Relaxed surfaces of Ba7Nb2O12 (P2/c)

Miller indices refer to the conventional cell with roughly a = 10.3 Å, b = 10.2 Å, c = 7.2 Å, beta = 89.7°. A slab's termination, or an adsorbate's site, needn't be the most stable one. Unless it was free, the lattice is the bulk crystal's, which may come from another functional.

A (100) slab (14 Ba, 4 Nb and 24 O atoms), relaxed in r2SCAN:
42
Lattice="7.2438 0 0 0 10.2344 0 0 0 26.048" pbc="T T F"
Ba 1.7 1.005 8.158
O 0.614 3.471 8.751
O 4.107 6.556 8.807
O 2.961 9.321 9.348
O 6.881 0.918 9.458
Ba 2.909 4.428 9.741
Ba 6.517 5.952 9.658
Nb 3.541 7.701 10.167
Nb 7.141 2.644 10.326
O 5.353 3.257 10.315
O 2.125 1.844 10.438
O 1.704 6.965 10.354
O 5.436 8.285 10.6
Ba 4.483 0.621 10.996
Ba 0.775 9.463 11.224
O 0.555 4.243 11.452
O 4.103 5.919 11.559
O 6.921 1.636 12.147
O 3.099 8.686 12.149
Ba 1.995 2.577 12.959
Ba 1.827 6.268 12.976
Ba 5.417 3.966 13.072
Ba 5.249 7.658 13.089
O 4.144 1.548 13.899
O 0.323 8.598 13.901
O 3.141 4.315 14.489
O 6.689 5.992 14.596
Ba 6.469 0.771 14.824
Ba 2.761 9.613 15.052
O 1.808 1.95 15.448
O 5.119 8.39 15.61
O 5.539 3.269 15.694
O 1.891 6.977 15.733
Nb 0.103 7.591 15.722
Nb 3.703 2.533 15.881
Ba 4.334 5.806 16.307
Ba 0.727 4.282 16.39
O 0.363 9.316 16.59
O 4.283 0.913 16.701
O 3.137 3.679 17.241
O 6.63 6.763 17.297
Ba 5.544 9.229 17.89

A (100) slab (14 Ba, 4 Nb and 24 O atoms), relaxed in r2SCAN with the first 16 atoms held:
42
Lattice="7.2438 0 0 0 10.2344 0 0 0 25.2125" pbc="T T F"
O 1.902 1.876 10.516
O 5.524 8.358 10.516
Ba 4.417 0.689 11.172
Ba 0.795 9.545 11.172
O 0.488 4.224 11.479
O 4.11 6.011 11.479
O 6.819 1.574 12.18
O 3.197 8.66 12.18
Ba 1.811 2.592 13.024
Ba 5.433 3.975 13.024
Ba 1.811 6.26 13.024
Ba 5.433 7.642 13.024
O 4.047 1.574 13.868
O 0.425 8.66 13.868
O 3.134 4.224 14.569
O 6.755 6.011 14.569
Ba 1.65 1.164 8.144
Ba 5.272 9.07 8.144
O 0.59 3.461 8.791
O 4.212 6.773 8.791
O 6.753 0.848 9.316
O 3.131 9.387 9.316
Ba 2.859 4.43 9.742
Ba 6.481 5.804 9.742
O 5.313 3.246 10.26
O 1.691 6.988 10.26
Nb 7.108 2.59 10.425
Nb 3.487 7.645 10.425
Ba 6.41 0.678 15.406
O 1.728 1.965 15.439
O 5.35 8.269 15.439
Ba 2.788 9.556 15.406
O 5.507 3.299 15.59
O 1.885 6.935 15.59
Nb 3.626 2.628 15.893
Nb 0.004 7.606 15.893
Ba 0.623 4.294 16.53
Ba 4.245 5.94 16.53
O 4.198 1.039 16.655
O 0.576 9.196 16.655
O 3.096 3.75 17.272
O 6.718 6.485 17.272

A (010) slab (14 Ba, 4 Nb and 24 O atoms), relaxed in r2SCAN:
42
Lattice="7.2438 0 0 -0.0069 10.248 0 0 0 24.351" pbc="T T F"
O 4.086 1.664 8.019
O 6.773 8.584 8.019
Ba 6.489 3.436 8.121
Ba 4.37 6.812 8.121
Ba 1.811 0 8.351
O 4.099 4.398 8.752
O 6.76 5.85 8.752
O 1.561 2.544 8.984
O 2.054 7.704 8.984
Ba 5.433 0 9.442
Nb 3.415 2.768 9.477
Nb 0.2 7.48 9.477
O 5.603 2.521 10.269
O 5.256 7.727 10.269
O 3.189 0.804 10.527
O 0.426 9.444 10.527
O 3.092 3.559 11.261
Ba 5.429 5.124 11.312
O 0.523 6.689 11.261
Ba 0.793 1.832 11.575
Ba 2.822 8.416 11.575
Ba 4.415 1.832 12.776
Ba 6.444 8.416 12.776
Ba 1.808 5.124 13.039
O 6.714 3.559 13.09
O 4.145 6.689 13.09
O 6.811 0.804 13.824
O 4.048 9.444 13.824
O 1.981 2.521 14.082
O 1.634 7.727 14.082
Ba 1.811 0 14.909
Nb 7.037 2.768 14.874
Nb 3.822 7.48 14.874
O 5.183 2.544 15.367
O 5.676 7.704 15.367
O 0.477 4.398 15.599
O 3.138 5.85 15.599
Ba 5.433 0 16
Ba 2.867 3.436 16.23
Ba 0.748 6.812 16.23
O 0.464 1.664 16.332
O 3.151 8.584 16.332

A (101) slab (28 Ba, 8 Nb and 48 O atoms), relaxed in r2SCAN with the first 32 atoms held:
84
Lattice="10.2344 0 0 0 12.5457 0 0 0 28.5938" pbc="T T F"
Ba 0.689 1.972 12.112
O 6.011 1.544 12.185
O 9.335 7.791 12.15
Ba 4.276 8.074 12.159
O 8.66 0.444 12.527
O 6.665 6.692 12.547
Nb 7.646 8.285 12.981
Ba 9.288 5.228 13.172
Ba 2.592 11.501 13.172
Ba 6.26 11.501 13.172
Nb 7.646 2.171 13.362
O 6.665 3.764 13.797
O 8.66 10.012 13.817
Ba 4.276 2.382 14.185
O 9.335 2.666 14.193
Ba 0.689 8.485 14.232
O 6.011 8.912 14.159
O 1.876 1.056 14.544
O 3.192 7.359 14.526
O 7.042 1.008 14.777
O 8.358 7.311 14.758
O 0.9 5.702 15.109
Ba 5.959 5.985 15.117
O 4.224 12.001 15.144
Ba 9.545 12.428 15.071
O 3.569 4.603 15.506
O 1.574 10.9 15.485
Nb 2.589 6.196 15.94
Ba 0.947 3.139 16.13
Ba 3.975 9.412 16.13
Ba 7.642 9.412 16.13
Nb 2.589 0.082 16.321
Ba 0.135 12.182 8.178
O 3.204 11.593 8.539
O 9.246 1.733 8.582
Ba 9.799 3.9 9.1
O 0.933 9.926 9.312
Ba 5.979 10.066 9.34
O 8.126 11.397 9.272
O 1.777 2.942 9.549
O 4.351 3.651 9.731
O 3.575 8.912 9.667
Ba 3.71 1.143 10.002
Nb 2.637 10.52 9.952
Ba 7.423 1.099 10.054
Ba 1.216 7.515 10.361
Nb 2.749 4.256 10.648
O 1.611 12.229 10.831
O 3.46 6.005 10.869
O 0.89 4.973 11.026
O 4.301 11.172 11.126
Ba 6.07 4.485 11.322
Ba 9.512 10.648 11.338
O 8.361 3.191 11.545
O 6.972 9.378 11.548
O 1.904 9.379 11.956
O 3.025 3.197 12.15
O 3.511 1.742 16.723
O 1.625 7.807 16.87
Ba 5.958 0.166 17.081
O 0.911 0.635 17.182
Ba 9.687 6.454 17.218
O 4.186 6.663 17.249
O 7.275 5.498 17.31
O 8.452 11.5 17.359
O 1.824 5.108 17.615
O 3.279 11.62 17.76
O 6.518 2.594 17.906
O 5.928 9.896 17.932
Ba 4.05 3.835 17.99
Ba 0.923 10.179 18.176
O 8.566 8.69 18.426
Nb 7.346 4.101 18.557
O 9.13 3.732 18.853
Ba 9.151 0.875 19.002
Ba 6.242 7.492 19.073
Ba 2.58 6.91 19.315
Nb 7.801 10.451 19.289
O 6.879 12.131 19.496
O 2.862 9.142 19.56
O 6.229 4.82 19.837
Ba 4.523 10.856 19.992
O 9.43 11.054 19.97
O 6.772 9.512 20.536
